Relaxed structures from a DFT study of these cases:
- an O vacancy near the interface of amorphous SiO2 on amorphous InGaZnO4 (model 2)
- an O vacancy with added N near the interface of amorphous SiO2 on amorphous InGaZnO4 (model 2)

They can include metastable forms and reference structures, such as a clean host or a free molecule. Learned potentials proposed many of the starting structures, and made any amorphous part.

A periodic cell (Ga20In20NO149Si35Zn20, charge +3, net moment 2 μB), relaxed in HSE06:
245
Lattice="11 0 0 0 11 0 0 0 26.7144" pbc="T T T"
Zn 9.455 1.135 0.148
O 3.454 9.044 0.142
In 0.109 9.078 0.089
In 8.727 6.301 0.364
Zn 10.697 3.666 0.763
O 6.719 6.918 0.822
O 6.881 9.585 0.931
O 9.861 10.511 1.016
Zn 2.664 7.539 1.23
Ga 2.631 10.545 1.173
O 9.803 7.799 1.399
O 9.479 2.392 1.735
Zn 2.394 2.593 1.74
O 3.98 6.239 1.702
Zn 6.189 0.227 1.832
O 1.472 9.211 1.846
O 4.302 10.95 1.919
O 1.016 4.085 2.146
O 9.038 5.25 2.138
O 1.712 0.889 2.209
In 8.53 9.216 2.345
Zn 10.65 0.724 2.498
Zn 10.749 6.529 2.575
In 5.72 6.583 2.66
O 3.701 3.378 2.828
In 8.043 3.295 2.901
O 1.554 6.843 2.929
O 6.616 1.78 3.185
In 2.888 5.234 3.214
O 7.492 7.589 3.465
O 8.925 10.814 3.547
Ga 4.506 10.165 3.614
O 6.797 4.965 3.665
Ga 1.644 8.577 3.679
O 6.359 10.169 3.712
O 3.529 8.657 3.754
Ga 8.482 5.945 3.92
Zn 4.762 2.329 4.016
In 0.202 3.596 4.003
O 0.139 1.607 4.227
Zn 1.921 0.81 4.381
O 4.476 6.207 4.433
O 9.234 4.04 4.47
O 10.076 6.686 4.459
O 3.891 0.585 4.599
Ga 7.352 0.567 4.589
O 0.933 9.998 4.644
O 1.656 4.659 5.082
Zn 10.077 0.076 5.197
Zn 6.924 8.585 5.176
Ga 5.731 5.085 5.377
Ga 3.711 7.663 5.497
O 8.654 1.397 5.648
O 4.579 3.586 5.566
O 1.782 7.75 5.568
O 5.06 8.978 5.921
O 6.658 6.685 6.095
O 8.347 9.568 6.059
O 6.235 0.912 6.224
O 2.276 1.847 6.221
Ga 2.808 3.621 6.191
In 0.213 6.386 6.25
O 7.049 4.183 6.415
In 9.065 3.262 6.536
Ga 1.108 9.483 6.506
In 4.391 10.99 6.599
O 0.014 10.984 6.933
O 4.003 6.635 7.036
O 9.526 5.326 7.055
Zn 6.191 2.667 7.337
Ga 7.737 5.786 7.332
O 2.732 9.846 7.272
Zn 7.937 0.424 7.379
Ga 0.887 1.505 7.445
O 10.864 8.321 7.442
O 10.925 3.067 7.46
Zn 5.577 7.709 7.529
Ga 9.033 8.838 7.595
O 2.843 4.127 7.928
O 8.058 2.276 8.179
O 1.065 6.074 8.22
O 8.174 7.392 8.316
Ga 2.975 5.984 8.402
O 4.434 0.621 8.598
O 8.387 10.121 8.773
Zn 3.349 2.507 8.911
Zn 0.152 4.435 8.871
O 5.408 3.056 9.035
O 5.428 8.796 9.019
O 1.679 1.438 9.09
O 7.183 5.238 9.051
In 3.53 9.707 9.219
Ga 0.649 7.825 9.273
O 2.561 7.734 9.534
O 4.205 5.794 9.806
Ga 8.689 6.167 9.825
Ga 8.6 2.678 9.891
Ga 5.658 4.648 9.939
O 0.485 9.576 10.043
O 9.969 1.482 10.147
Zn 9.78 10.541 10.093
O 9.465 4.372 10.176
O 10.277 7.088 10.21
In 6.938 8.914 10.4
In 5.274 1.353 10.472
Ga 0.693 1.939 10.539
O 1.015 3.788 10.787
O 3.686 2.636 10.867
O 7.339 2.121 11.139
O 3.451 10.567 11.077
Ga 3.699 7.055 11.166
O 7.84 7.097 11.181
O 6.046 10.631 11.325
O 8.651 9.71 11.544
Ga 2.701 3.883 11.677
O 5.921 4.729 11.752
In 1.537 10.092 11.758
O 5.296 7.879 11.864
Zn 10.518 4.626 11.962
O 0.905 1.087 12.122
O 2.985 5.643 12.226
In 9.611 7.931 12.266
O 2.688 8.235 12.268
In 7.543 0.354 12.522
Zn 6.899 3.368 12.714
O 10.751 6.296 12.795
In 6.672 6.386 12.797
In 4.333 9.626 12.796
Zn 1.436 7.014 13.16
O 0.268 9.049 13.27
O 2.525 3.402 13.434
O 6.116 1.83 13.51
O 8.067 4.713 13.548
O 10.317 3.442 13.628
O 8.13 7.562 13.832
O 2.407 10.443 13.798
O 8.95 0.703 13.86
In 0.914 2.076 13.924
O 5.587 10.468 14.172
In 3.435 5.032 14.273
O 5.238 6.186 14.395
Si 1.091 9.823 14.474
Si 9.149 4.073 14.599
Si 5.572 0.97 14.784
O 0.131 0.038 14.991
O 2.135 6.466 15.023
Si 9.491 10.962 15.156
O 4.121 1.485 15.294
O 8.919 9.481 15.327
O 8.276 2.996 15.436
Si 8.127 8.092 15.362
O 3.985 8.195 15.59
Si 5.261 7.2 15.696
O 1.383 8.864 15.725
O 1.609 2.407 15.759
O 9.823 4.996 15.766
O 6.561 8.111 15.792
Si 2.475 7.722 16.001
O 6.58 1.113 16.052
Si 3.124 2.369 16.185
O 3.818 3.95 16.16
O 9.168 0.764 16.51
Si 7.96 1.827 16.497
O 8.849 7.232 16.499
O 5.06 6.181 16.934
Si 9.328 5.818 17.074
Si 4.584 4.725 17.422
O 2.47 7.423 17.567
O 3.126 1.957 17.736
O 8.112 5.064 17.824
O 5.819 3.839 17.883
O 7.927 2.41 18.001
O 10.43 6.109 18.218
O 0.688 0.838 18.475
Si 7.328 3.821 18.463
O 3.557 4.875 18.632
Si 1.987 1.784 18.858
Si 2.46 7.939 19.091
O 1.394 3.205 19.344
O 2.85 9.493 19.254
O 9.78 9.832 19.302
Si 10.8 0.083 19.606
Si 10.781 6.566 19.729
O 1.016 7.589 19.692
O 2.832 1.048 20.043
O 3.523 7.13 19.978
O 7.323 3.906 20.082
Si 3.736 5.553 20.093
O 9.912 1.15 20.469
O 9.635 7.448 20.496
Si 2.488 10.525 20.452
O 0.124 5.209 20.571
O 5.25 5.442 20.59
Si 9.257 9.018 20.633
O 0.898 10.468 20.637
Si 1.264 4.061 20.701
O 2.669 4.808 21.047
O 7.672 9.083 21.029
Si 6.289 4.404 21.197
O 5.411 3.183 21.798
Si 9.433 0.577 21.907
O 0.982 2.978 21.873
O 9.803 9.954 21.91
O 3.16 10.14 21.85
O 7.816 0.551 22.096
Si 7.251 10.024 22.298
O 7.048 5.185 22.393
O 5.667 9.948 22.397
Si 4.275 10.529 22.917
O 4.42 1.119 23.102
O 10.123 1.483 23.061
Si 0.488 2.343 23.247
Si 4.896 2.615 23.191
O 9.363 4.784 23.557
Si 7.998 5.617 23.572
O 8.486 7.137 23.618
O 7.824 9.601 23.778
O 3.704 3.484 23.91
O 1.497 1.376 24.088
O 6.182 2.789 24.221
O 0.409 3.572 24.301
O 0.638 6.168 24.26
O 3.885 9.946 24.364
Si 10.626 4.933 24.543
Si 8.782 8.511 24.452
O 3.074 7.464 24.721
O 10.239 8.914 24.919
O 7.196 5.178 25.012
Si 1.861 6.539 25.27
Si 6.302 3.876 25.371
Si 3.932 8.702 25.366
Si 3.402 3.808 25.464
O 5.506 8.29 25.549
Si 1.458 1.423 25.707
O 2.497 5.093 25.717
O 8.075 8.057 25.896
O 4.897 4.091 26.113
O 10.062 5.004 26.103
O 2.675 2.514 26.233
O 0.088 2.024 26.342
O 1.691 10.948 26.302
N 7.487 1.822 26.531
O 7.26 3.068 26.591
O 1.23 7.243 26.576
Si 6.642 8.305 26.66

A periodic cell (Ga20In20O150Si35Zn20), relaxed in r2SCAN:
245
Lattice="11 0 0 0 11 0 0 0 26.7144" pbc="T T T"
Si 6.412 8.148 0.029
O 4.469 3.766 0.114
In 0.009 9.15 0.106
O 3.429 9.083 0.125
In 8.847 6.263 0.297
Zn 10.785 3.559 0.631
O 6.858 6.664 0.584
O 6.917 2.985 0.702
O 9.637 10.608 0.933
Ga 2.61 10.61 1.068
Zn 2.609 7.57 1.185
Zn 5.071 2.394 1.32
O 9.672 7.925 1.343
O 6.153 8.922 1.438
O 4.272 0.399 1.614
O 3.995 6.341 1.649
Zn 2.36 2.577 1.677
O 1.443 9.273 1.795
O 9.768 2.608 2.027
O 1.187 4.143 2.016
O 1.588 0.896 2.125
O 9.164 5.363 2.157
In 8.2 9.399 2.274
Zn 10.54 0.784 2.4
In 7.929 3.459 2.575
In 5.754 6.849 2.558
Zn 10.713 6.82 2.594
O 3.796 3.271 2.788
O 1.567 6.918 2.921
In 2.922 5.228 3.084
Ga 4.72 10.407 3.151
O 6.599 2.083 3.409
O 7.546 7.668 3.506
O 9 10.906 3.499
O 6.773 5.12 3.59
Ga 1.784 8.69 3.604
O 3.67 8.9 3.592
In 0.027 3.608 3.69
O 6.465 10.255 3.756
Ga 8.5 5.992 3.904
Zn 1.989 0.838 4.198
Zn 4.829 2.39 4.209
O 3.931 0.613 4.41
Ga 7.401 0.749 4.445
O 0.282 1.705 4.351
O 4.482 6.324 4.362
O 9.168 4.148 4.453
O 10.08 6.802 4.492
O 0.993 10.057 4.602
O 1.598 4.665 5.006
Zn 10.169 0.176 5.118
Zn 6.912 8.719 5.139
Ga 5.77 5.192 5.285
Ga 3.789 7.753 5.427
O 1.879 7.83 5.507
O 4.551 3.751 5.572
O 8.684 1.386 5.652
O 5.085 9.026 5.985
Ga 2.76 3.674 6.14
In 0.33 6.35 6.114
O 6.697 6.752 6.114
O 8.33 9.62 6.115
O 6.198 1.025 6.211
O 2.488 1.827 6.325
In 9.099 3.284 6.427
O 7.063 4.246 6.393
Ga 1.137 9.51 6.44
In 4.334 0.08 6.457
O 0.033 10.998 6.915
O 4.018 6.69 7.012
O 9.593 5.333 7.149
Zn 7.91 0.408 7.278
Zn 6.216 2.716 7.291
Ga 7.766 5.806 7.322
O 2.731 9.911 7.256
Ga 0.959 1.502 7.39
O 10.96 3.046 7.417
O 10.913 8.342 7.421
Zn 5.603 7.753 7.503
Ga 9.088 8.857 7.57
O 2.831 4.149 7.907
O 8.091 2.292 8.137
O 1.104 6.123 8.169
Ga 3.014 5.988 8.358
O 8.229 7.425 8.356
O 4.481 0.615 8.572
Zn 0.035 4.529 8.68
Zn 3.377 2.51 8.834
O 8.407 10.14 8.789
O 5.435 3.078 9.007
O 1.704 1.439 9.085
O 7.212 5.265 9.068
O 5.441 8.721 9.083
Ga 0.686 7.839 9.217
In 3.575 9.734 9.165
O 2.6 7.763 9.547
Ga 8.626 2.707 9.829
O 4.193 5.774 9.819
Ga 8.736 6.191 9.819
Ga 5.676 4.663 9.921
O 0.526 9.59 10.033
Zn 9.86 10.587 10.028
O 9.986 1.518 10.184
O 9.509 4.395 10.166
O 10.353 7.087 10.232
In 7.077 8.969 10.291
In 5.295 1.341 10.42
Ga 0.727 1.992 10.514
O 3.709 2.645 10.834
O 1.055 3.813 10.85
O 7.374 2.153 11.117
Ga 3.714 7.089 11.142
O 3.507 10.592 11.069
O 7.899 7.13 11.195
O 6.113 10.627 11.331
O 8.753 9.753 11.535
Ga 2.759 3.91 11.659
O 5.931 4.75 11.755
In 1.581 10.112 11.753
Zn 10.582 4.653 11.935
O 5.308 7.861 11.908
O 0.925 1.104 12.105
O 3.003 5.679 12.249
In 9.67 7.949 12.261
O 2.709 8.266 12.291
In 7.653 0.403 12.462
Zn 6.92 3.386 12.682
In 6.697 6.42 12.793
In 4.418 9.653 12.764
O 10.78 6.29 12.857
Zn 1.482 7.011 13.151
O 0.287 9.072 13.301
O 2.617 3.395 13.431
O 6.206 1.837 13.527
O 10.332 3.439 13.647
O 8.069 4.716 13.576
O 2.418 10.493 13.828
O 8.955 0.703 13.931
In 0.97 2.086 13.905
O 8.168 7.592 13.861
O 5.607 10.475 14.225
In 3.484 5.044 14.282
O 5.283 6.191 14.448
Si 1.114 9.842 14.503
Si 9.163 4.072 14.615
Si 5.627 0.991 14.795
O 0.15 0.047 15.059
O 2.158 6.455 15.067
Si 9.507 10.975 15.228
O 4.163 1.528 15.261
Si 8.142 8.099 15.398
O 8.958 9.48 15.435
O 8.297 3.031 15.518
Si 5.281 7.213 15.743
O 3.994 8.196 15.66
O 1.653 2.475 15.754
O 9.838 5.005 15.78
O 6.568 8.149 15.815
O 1.408 8.868 15.756
O 6.587 1.162 16.112
Si 2.483 7.71 16.055
Si 3.172 2.39 16.18
O 3.899 3.957 16.219
O 9.171 0.79 16.58
Si 7.968 1.87 16.587
O 8.784 7.189 16.553
O 5.087 6.207 17.004
Si 9.376 5.806 17.11
Si 4.646 4.734 17.493
O 2.474 7.403 17.631
O 3.157 1.888 17.707
O 5.917 3.921 17.993
O 8.275 5.04 18.027
O 7.935 2.428 18.115
O 10.582 6.158 18.13
O 0.695 0.774 18.415
Si 7.392 3.848 18.662
O 3.612 4.794 18.709
Si 1.997 1.715 18.814
Si 2.523 7.836 19.188
O 9.841 9.715 19.159
O 1.392 3.144 19.265
O 2.887 9.394 19.379
Si 10.783 0.01 19.53
Si 10.809 6.483 19.703
O 1.103 7.434 19.834
O 2.833 0.987 20.008
O 3.632 7.011 20.019
Si 3.721 5.417 20.208
O 7.323 3.955 20.291
O 9.804 1.019 20.367
O 9.61 7.357 20.382
O 0.004 5.065 20.483
Si 9.229 8.928 20.479
Si 2.467 10.492 20.506
O 0.87 10.449 20.602
Si 1.175 3.948 20.65
O 7.617 9.042 20.739
O 5.119 5.134 20.904
O 2.524 4.755 21.053
Si 6.381 4.404 21.555
Si 9.377 0.429 21.833
O 0.895 2.814 21.761
O 9.767 9.814 21.773
O 3.063 10.189 21.95
O 7.775 0.349 22.096
Si 7.171 9.822 22.115
O 5.582 9.891 22.212
O 5.921 3.149 22.454
O 7.038 5.487 22.591
Si 4.288 10.536 22.928
O 10.077 1.34 22.955
O 4.452 1.121 23.107
Si 0.413 2.232 23.178
O 7.725 9.04 23.422
O 9.344 4.936 23.506
Si 5.063 2.494 23.668
O 1.417 1.269 24.016
Si 7.883 5.433 23.961
O 0.325 3.501 24.163
O 3.862 3.476 24.171
O 0.623 6.13 24.208
O 4.012 9.884 24.366
Si 10.618 4.891 24.486
O 8.22 6.857 24.742
O 2.911 7.49 24.696
Si 8.491 8.52 24.724
O 5.976 2.203 24.971
O 10.007 8.887 24.991
O 7.239 4.532 25.145
Si 1.784 6.488 25.296
Si 3.871 8.63 25.361
O 8.519 2.266 25.45
Si 1.349 1.308 25.646
O 5.327 7.948 25.578
Si 3.372 3.73 25.712
O 2.406 5.041 25.725
Si 7.153 2.996 25.785
O 10.162 4.93 26.073
O 7.662 8.95 26.071
O 2.502 2.36 26.202
O 1.557 10.8 26.201
O 0.033 1.9 26.334
Zn 9.269 1.018 26.511
O 1.128 7.236 26.58

A periodic cell (Ga20In20NO149Si35Zn20, charge -1), relaxed in r2SCAN:
245
Lattice="11 0 0 0 11 0 0 0 26.7144" pbc="T T T"
O 3.693 9.131 0.051
In 10.846 9.196 0.102
Zn 8.949 1.571 0.257
N 7.62 3.094 0.417
Zn 5.241 10.439 0.499
O 6.723 6.505 0.643
Zn 10.842 3.679 0.715
O 9.474 10.804 0.857
O 6.536 9.039 0.981
Zn 2.644 7.705 1.216
Ga 2.361 10.712 1.293
O 9.769 8.165 1.541
O 3.929 6.387 1.689
Zn 2.41 2.643 1.763
O 1.411 9.257 1.822
O 4.049 0.048 1.892
O 9.066 5.355 2.018
O 9.854 2.579 2.127
O 1.14 4.199 2.074
O 1.448 1.03 2.3
Zn 10.615 6.68 2.348
In 8.261 9.402 2.259
Zn 10.444 0.708 2.376
In 5.734 6.691 2.549
In 7.924 3.372 2.624
O 1.434 6.913 2.917
O 3.604 3.419 2.971
In 2.811 5.332 3.179
O 7.431 7.644 3.442
O 6.631 2.061 3.542
Ga 4.571 10.297 3.504
O 8.975 10.912 3.546
O 6.742 5.067 3.603
Ga 1.591 8.623 3.664
O 3.5 8.806 3.75
O 6.397 10.205 3.739
In 0.047 3.568 3.761
Ga 8.484 5.979 3.782
Zn 4.825 2.446 4.042
Zn 1.922 0.886 4.338
O 9.152 4.122 4.428
O 4.439 6.29 4.41
O 10.025 6.764 4.432
O 3.858 0.674 4.525
Ga 7.355 0.681 4.52
O 0.913 10.071 4.634
O 0.317 1.822 4.758
O 1.566 4.688 5.099
Zn 6.874 8.655 5.113
Zn 10.148 0.194 5.159
Ga 5.749 5.162 5.293
Ga 3.707 7.752 5.447
O 1.761 7.808 5.548
O 4.588 3.685 5.64
O 8.651 1.347 5.711
O 5.032 9.049 5.959
In 0.239 6.325 6.089
O 6.637 6.743 6.133
O 8.265 9.583 6.097
Ga 2.784 3.682 6.165
O 6.183 0.96 6.268
In 9.08 3.267 6.415
O 7.069 4.243 6.386
In 4.281 0.124 6.542
O 2.534 1.844 6.494
Ga 1.077 9.493 6.48
O 3.946 6.734 7.034
O 10.994 10.976 6.983
Zn 6.154 2.729 7.234
O 9.562 5.328 7.158
Zn 7.861 0.414 7.329
Ga 7.736 5.799 7.313
O 2.692 9.878 7.268
Ga 0.905 1.512 7.391
O 10.844 8.332 7.445
O 10.877 3.023 7.523
Zn 5.56 7.773 7.478
Ga 9.03 8.847 7.554
O 2.794 4.168 7.936
O 8.038 2.303 8.141
O 1.058 6.134 8.183
Ga 2.965 5.998 8.371
O 8.187 7.418 8.363
O 4.439 0.591 8.618
Zn 0.028 4.538 8.698
Zn 3.316 2.485 8.819
O 8.368 10.132 8.787
O 5.389 3.068 8.977
O 1.648 1.408 9.105
O 7.187 5.244 9.064
O 5.409 8.711 9.076
Ga 0.641 7.818 9.209
In 3.54 9.704 9.172
O 2.562 7.751 9.566
Ga 8.599 2.722 9.809
O 4.181 5.78 9.808
Ga 8.705 6.177 9.804
Ga 5.642 4.644 9.9
O 0.492 9.564 10.036
Zn 9.845 10.579 9.99
O 9.922 1.506 10.236
O 9.478 4.396 10.18
O 10.324 7.062 10.242
In 7.05 8.957 10.274
In 5.282 1.35 10.409
Ga 0.672 1.986 10.511
O 3.687 2.635 10.823
O 1.026 3.806 10.841
O 7.339 2.169 11.095
Ga 3.701 7.084 11.127
O 3.493 10.577 11.066
O 7.877 7.127 11.175
O 6.106 10.627 11.31
O 8.743 9.737 11.511
Ga 2.732 3.898 11.636
O 5.897 4.734 11.744
In 1.569 10.108 11.729
Zn 10.562 4.67 11.913
O 5.297 7.854 11.888
O 0.913 1.093 12.096
O 2.976 5.67 12.221
In 9.665 7.943 12.23
O 2.704 8.256 12.288
In 7.676 0.416 12.392
Zn 6.904 3.382 12.669
In 4.41 9.642 12.744
In 6.691 6.408 12.755
O 10.767 6.29 12.863
Zn 1.467 7.014 13.135
O 0.297 9.064 13.286
O 2.613 3.392 13.415
O 6.205 1.809 13.487
O 8.078 4.718 13.534
O 10.347 3.448 13.613
O 8.174 7.563 13.83
O 2.444 10.488 13.799
O 8.993 0.7 13.855
In 0.967 2.087 13.88
In 3.49 5.054 14.229
O 5.593 10.443 14.21
O 5.301 6.187 14.411
Si 1.142 9.838 14.47
Si 9.175 4.076 14.572
Si 5.627 0.962 14.751
O 0.179 0.045 15.012
O 2.178 6.463 15.045
Si 9.538 10.96 15.145
O 4.175 1.522 15.227
O 8.3 3.005 15.426
Si 8.178 8.084 15.357
O 8.982 9.471 15.351
O 4.035 8.199 15.609
O 1.651 2.447 15.731
Si 5.314 7.207 15.704
O 1.443 8.879 15.731
O 9.851 4.987 15.758
O 6.612 8.124 15.805
O 6.609 1.117 16.05
Si 2.523 7.724 16.016
Si 3.178 2.393 16.129
O 3.885 3.967 16.139
O 9.203 0.767 16.497
Si 7.994 1.831 16.485
O 8.873 7.211 16.511
O 5.117 6.195 16.956
Si 9.389 5.804 17.083
Si 4.657 4.718 17.412
O 2.535 7.438 17.592
O 3.194 1.931 17.668
O 5.911 3.845 17.849
O 8.215 5.043 17.899
O 7.984 2.394 17.997
O 10.545 6.114 18.174
O 0.77 0.764 18.392
Si 7.393 3.796 18.509
O 3.629 4.81 18.629
Si 2.05 1.736 18.787
Si 2.575 7.875 19.146
O 9.873 9.756 19.245
O 1.438 3.15 19.273
O 2.987 9.419 19.361
Si 10.872 0.026 19.54
Si 10.867 6.505 19.721
O 1.139 7.491 19.754
O 2.913 1.018 19.965
O 3.657 7.03 19.977
O 7.362 3.808 20.116
Si 3.816 5.44 20.12
O 9.98 1.114 20.362
O 9.715 7.401 20.447
O 0.159 5.11 20.518
Si 2.567 10.526 20.481
Si 9.325 8.969 20.606
O 0.973 10.438 20.582
Si 1.303 3.96 20.67
O 5.293 5.249 20.654
O 7.736 9.047 20.949
O 2.694 4.725 21.026
Si 6.5 4.444 21.339
Si 9.467 0.567 21.813
O 1.063 2.827 21.797
O 9.867 9.948 21.841
O 7.85 0.536 21.919
O 3.168 10.298 21.934
O 7.392 5.495 22.142
O 5.834 3.3 22.25
O 5.681 9.977 22.166
Si 7.275 10.018 22.199
Si 4.404 10.6 22.915
O 10.125 1.49 22.956
O 4.649 1.163 23.163
Si 0.527 2.272 23.212
O 9.592 4.942 23.403
O 8.824 7.371 23.395
Si 8.242 5.854 23.471
Si 5.214 2.617 23.565
O 7.784 9.661 23.698
O 1.431 1.264 24.12
O 3.912 3.414 24.181
O 0.52 3.533 24.199
O 0.867 6.073 24.292
O 4.098 9.868 24.306
Si 8.828 8.634 24.421
Si 10.759 4.909 24.497
O 6.359 2.595 24.695
O 3.124 7.411 24.724
O 7.432 5.559 24.803
O 10.251 9.211 24.851
Si 4.078 8.589 25.286
Si 1.988 6.461 25.394
O 5.59 8.014 25.392
Si 1.247 1.399 25.744
Si 3.504 3.65 25.732
O 8.161 8.126 25.829
O 2.718 5.054 25.902
O 10.214 4.91 26.037
O 10.864 2.016 26.296
O 2.462 2.451 26.324
Si 6.21 2.489 26.335
O 1.514 10.927 26.372
Si 6.733 7.898 26.524
O 4.835 3.411 26.641
O 1.28 7.275 26.593
O 6.122 0.943 26.667
In 8.166 5.122 26.673

A periodic cell (Ga20In20NO149Si35Zn20, charge +2, net moment 1 μB), relaxed in r2SCAN:
245
Lattice="11 0 0 0 11 0 0 0 26.7144" pbc="T T T"
In 0.014 9.059 0.136
O 3.454 9.073 0.152
Zn 9.722 1.212 0.305
In 8.636 6.301 0.364
Zn 10.702 3.809 0.787
O 6.636 6.994 0.82
O 6.734 9.69 0.848
N 6.929 2.376 0.934
O 9.749 10.513 0.999
Zn 6.013 0.601 1.126
Zn 2.643 7.554 1.229
Ga 2.605 10.579 1.164
O 9.683 7.845 1.423
O 3.924 6.23 1.693
O 4.328 0.067 1.808
Zn 2.387 2.591 1.793
O 1.445 9.244 1.83
O 9.674 2.434 1.863
O 1.069 4.133 2.145
O 8.997 5.221 2.1
O 1.678 0.891 2.245
In 8.314 9.321 2.371
Zn 10.683 6.706 2.622
Zn 10.638 0.694 2.662
In 5.662 6.612 2.673
In 7.914 3.241 2.775
O 3.678 3.378 2.892
O 1.52 6.896 2.938
In 2.823 5.241 3.226
O 6.571 1.845 3.535
O 7.471 7.563 3.461
Ga 4.651 10.243 3.468
O 8.993 10.854 3.569
O 6.722 4.977 3.661
Ga 1.713 8.629 3.666
O 3.606 8.74 3.691
O 6.464 10.092 3.772
In 0.096 3.581 3.913
Ga 8.438 5.875 3.896
Zn 4.78 2.366 4.08
Zn 1.966 0.821 4.408
O 0.191 1.62 4.38
O 9.134 3.99 4.433
O 4.427 6.217 4.446
O 3.927 0.563 4.545
O 10.036 6.623 4.474
Ga 7.347 0.579 4.647
O 0.957 10.009 4.654
O 1.571 4.638 5.115
Zn 6.928 8.566 5.186
Zn 10.064 10.98 5.266
Ga 5.709 5.08 5.38
O 1.818 7.75 5.548
Ga 3.737 7.682 5.504
O 4.541 3.604 5.636
O 8.682 1.296 5.766
O 5.076 8.951 5.98
O 8.421 9.489 6.031
O 6.655 6.667 6.116
Ga 2.756 3.601 6.209
In 0.248 6.311 6.216
O 6.243 0.863 6.326
O 2.366 1.775 6.298
O 7.039 4.16 6.42
In 9.072 3.22 6.509
Ga 1.125 9.435 6.505
In 4.361 10.988 6.571
O 4.006 6.606 7.044
O 0.025 10.914 6.99
O 9.543 5.276 7.086
Zn 6.175 2.647 7.333
Ga 7.742 5.744 7.333
O 2.74 9.807 7.277
O 10.889 8.263 7.44
Zn 7.923 0.414 7.454
Ga 0.901 1.448 7.452
O 10.943 3.014 7.467
Zn 5.587 7.68 7.542
Ga 9.061 8.792 7.583
O 2.789 4.087 7.964
O 8.052 2.283 8.202
O 1.078 6.057 8.229
O 8.196 7.357 8.334
Ga 2.988 5.943 8.406
O 4.432 0.591 8.613
Zn 0.178 4.399 8.84
O 8.396 10.073 8.786
Zn 3.357 2.454 8.892
O 5.399 3.029 9.039
O 1.688 1.377 9.11
O 7.202 5.199 9.072
O 5.432 8.736 9.053
In 3.544 9.689 9.219
Ga 0.671 7.79 9.259
O 2.586 7.712 9.553
O 4.211 5.754 9.817
Ga 8.72 6.141 9.822
Ga 8.609 2.685 9.894
Ga 5.669 4.614 9.944
O 0.516 9.555 10.025
Zn 9.826 10.529 10.066
O 9.969 1.468 10.157
O 9.496 4.362 10.19
O 10.313 7.064 10.235
In 6.997 8.905 10.368
In 5.266 1.314 10.487
Ga 0.7 1.933 10.534
O 1.029 3.783 10.781
O 3.667 2.595 10.866
O 7.351 2.121 11.148
O 3.495 10.572 11.091
Ga 3.717 7.052 11.151
O 7.874 7.082 11.179
O 6.085 10.597 11.346
O 8.709 9.712 11.541
Ga 2.72 3.88 11.657
In 1.565 10.087 11.748
O 5.901 4.704 11.77
Zn 10.55 4.631 11.945
O 5.315 7.854 11.876
O 0.904 1.072 12.119
O 2.979 5.646 12.219
In 9.65 7.919 12.259
O 2.708 8.232 12.28
In 7.605 0.36 12.499
Zn 6.914 3.36 12.716
O 10.771 6.273 12.843
In 6.694 6.376 12.784
In 4.376 9.613 12.808
Zn 1.465 6.994 13.143
O 0.282 9.057 13.271
O 2.555 3.382 13.421
O 6.133 1.82 13.508
O 8.088 4.724 13.518
O 10.344 3.454 13.625
O 9.005 0.76 13.848
O 8.154 7.569 13.828
O 2.433 10.454 13.807
In 0.931 2.067 13.916
In 3.467 5.022 14.25
O 5.614 10.452 14.212
O 5.271 6.176 14.399
Si 1.114 9.824 14.472
Si 9.17 4.094 14.581
Si 5.593 0.967 14.79
O 0.16 0.042 15.006
O 2.155 6.448 15.027
Si 9.517 10.997 15.147
O 4.136 1.481 15.296
Si 8.146 8.118 15.348
O 8.901 9.53 15.305
O 8.277 3.029 15.421
O 4.002 8.196 15.572
Si 5.282 7.203 15.69
O 1.395 8.856 15.723
O 1.617 2.423 15.761
O 9.83 5.024 15.756
O 6.582 8.114 15.795
Si 2.493 7.715 15.992
O 6.6 1.136 16.063
Si 3.137 2.375 16.179
O 3.84 3.953 16.154
O 9.198 0.805 16.502
Si 7.981 1.861 16.492
O 8.895 7.284 16.494
O 5.076 6.194 16.941
Si 9.335 5.851 17.063
Si 4.591 4.735 17.419
O 2.496 7.435 17.566
O 3.135 1.966 17.734
O 8.091 5.114 17.796
O 5.821 3.844 17.9
O 7.962 2.455 17.995
O 10.43 6.117 18.223
O 0.681 0.856 18.466
Si 7.34 3.858 18.46
O 3.548 4.892 18.618
Si 1.982 1.806 18.848
Si 2.466 7.961 19.087
O 1.389 3.236 19.316
O 2.865 9.515 19.255
O 9.763 9.853 19.309
Si 10.794 0.101 19.603
Si 10.782 6.59 19.731
O 1.009 7.627 19.675
O 2.819 1.076 20.046
O 3.514 7.143 19.986
O 7.354 3.945 20.08
Si 3.743 5.564 20.082
O 9.921 1.174 20.477
O 5.269 5.461 20.549
O 9.631 7.467 20.502
Si 2.487 10.548 20.454
O 0.142 5.238 20.577
O 0.896 10.472 20.624
Si 1.274 4.075 20.69
Si 9.25 9.04 20.652
O 2.688 4.806 21.042
O 7.665 9.111 21.054
Si 6.305 4.435 21.194
O 0.992 2.97 21.839
O 5.424 3.216 21.791
Si 9.446 0.602 21.922
O 9.813 9.975 21.923
O 3.154 10.171 21.858
O 7.825 0.586 22.1
Si 7.241 10.066 22.318
O 7.043 5.228 22.39
O 5.655 10.009 22.418
Si 4.257 10.595 22.931
O 4.39 1.188 23.084
O 10.148 1.504 23.072
Si 0.511 2.377 23.241
Si 4.911 2.675 23.203
O 9.374 4.824 23.523
Si 7.993 5.637 23.585
O 8.458 7.17 23.619
O 7.816 9.643 23.794
O 3.729 3.566 23.912
O 1.541 1.431 24.081
O 6.195 2.801 24.226
O 0.639 6.212 24.247
O 0.436 3.635 24.254
O 3.857 10.03 24.385
Si 10.625 4.975 24.528
Si 8.76 8.534 24.468
O 3.017 7.54 24.703
O 10.23 8.91 24.921
O 7.229 5.179 25.023
Si 1.844 6.578 25.278
Si 6.384 3.83 25.44
Si 3.898 8.753 25.356
Si 3.459 3.873 25.483
O 5.469 8.31 25.475
Si 1.518 1.504 25.704
O 2.527 5.151 25.723
O 8.031 8.098 25.902
O 4.95 4.108 26.136
O 10.064 5.062 26.086
O 2.748 2.558 26.233
O 1.693 0.026 26.305
O 0.168 2.178 26.322
O 7.375 3.11 26.568
O 1.201 7.259 26.595
Si 6.574 8.36 26.628
